Relaxed crystal structures

BaSeO3 (P21/m), relaxed in HSE06:
{"group": "P2_1/m", "cell": {"a": 4.702, "b": 5.689, "c": 6.936, "beta": 107.55}, "sites": [["Ba", "2e", 0.155, 0.25, 0.2938], ["Se", "2e", 0.4332, 0.25, 0.8366], ["O", "2e", 0.8069, 0.25, 0.8842], ["O", "4f", 0.3264, 0.0196, 0.6769]]}

BaSO4 (F-43m), relaxed in HSE06:
{"group": "F-43m", "cell": {"a": 7.328}, "sites": [["Ba", "4b", 0.5, 0.5, 0.5], ["S", "4a", 0, 0, 0], ["O", "16e", 0.1161, 0.1161, 0.1161]]}

BaBeSiO4 (F-43m), relaxed in HSE06:
{"group": "F-43m", "cell": {"a": 7.381}, "sites": [["Ba", "4b", 0.5, 0.5, 0.5], ["Si", "4a", 0, 0, 0], ["Be", "4c", 0.25, 0.25, 0.25], ["O", "16e", 0.1258, 0.1258, 0.1258]]}

Ba2SrSeO6 (Fm-3m), relaxed in HSE06:
{"group": "Fm-3m", "cell": {"a": 8.354}, "sites": [["Ba", "8c", 0.25, 0.25, 0.25], ["Se", "4a", 0, 0, 0], ["Sr", "4b", 0.5, 0.5, 0.5], ["O", "24e", 0.2152, 0, 0]]}

BaSrLu2O5 (P4/mmm), relaxed in HSE06:
{"group": "P4/mmm", "cell": {"a": 4.268, "c": 8.097}, "sites": [["Ba", "1a", 0, 0, 0], ["Sr", "1b", 0, 0, 0.5], ["Lu", "2h", 0.5, 0.5, 0.2563], ["O", "1c", 0.5, 0.5, 0], ["O", "4i", 0, 0.5, 0.3008]]}

BaAlBO4 (F-43m), relaxed in HSE06:
{"group": "F-43m", "cell": {"a": 7.328}, "sites": [["Ba", "4b", 0.5, 0.5, 0.5], ["Al", "4a", 0, 0, 0], ["B", "4c", 0.25, 0.25, 0.25], ["O", "16e", 0.1353, 0.1353, 0.1353]]}

BaSi2O4S (F-43m), relaxed in HSE06:
{"group": "F-43m", "cell": {"a": 7.533}, "sites": [["Ba", "4b", 0.5, 0.5, 0.5], ["Si", "4a", 0, 0, 0], ["Si", "4c", 0.25, 0.25, 0.25], ["S", "4d", 0.75, 0.75, 0.75], ["O", "16e", 0.1262, 0.1262, 0.1262]]}

BaBe2O3 (P6/mmm), relaxed in HSE06:
{"group": "P6/mmm", "cell": {"a": 5.174, "c": 3.524}, "sites": [["Ba", "1b", 0, 0, 0.5], ["Be", "2c", "1/3", "2/3", 0], ["O", "3f", 0.5, 0, 0]]}

BaZr(BO3)2 (R-3m), relaxed in r2SCANh:
{"group": "R-3m", "cell": {"a": 5.216, "c": 16.613}, "sites": [["Ba", "3a", 0, 0, 0], ["Zr", "3b", 0, 0, 0.5], ["B", "6c", 0, 0, 0.2409], ["O", "18h", 0.5157, 0.4843, 0.0911]]}

BaZr(BO3)2 (R-3), relaxed in r2SCANh:
{"group": "R-3", "cell": {"a": 5.171, "c": 16.947}, "sites": [["Ba", "3a", 0, 0, 0], ["Zr", "3b", 0, 0, 0.5], ["B", "6c", 0, 0, 0.2383], ["O", "18f", 0.573, 0.5384, 0.0935]]}

BaHf(BO3)2 (R-3m), relaxed in r2SCANh:
{"group": "R-3m", "cell": {"a": 5.197, "c": 16.58}, "sites": [["Ba", "3a", 0, 0, 0], ["Hf", "3b", 0, 0, 0.5], ["B", "6c", 0, 0, 0.2403], ["O", "18h", 0.5152, 0.4848, 0.0915]]}

BaZr(BO3)2 (R-3m), relaxed in HSE06:
{"group": "R-3m", "cell": {"a": 5.215, "c": 16.786}, "sites": [["Ba", "3a", 0, 0, 0], ["Zr", "3b", 0, 0, 0.5], ["B", "6c", 0, 0, 0.2401], ["O", "18h", 0.5156, 0.4844, 0.0918]]}
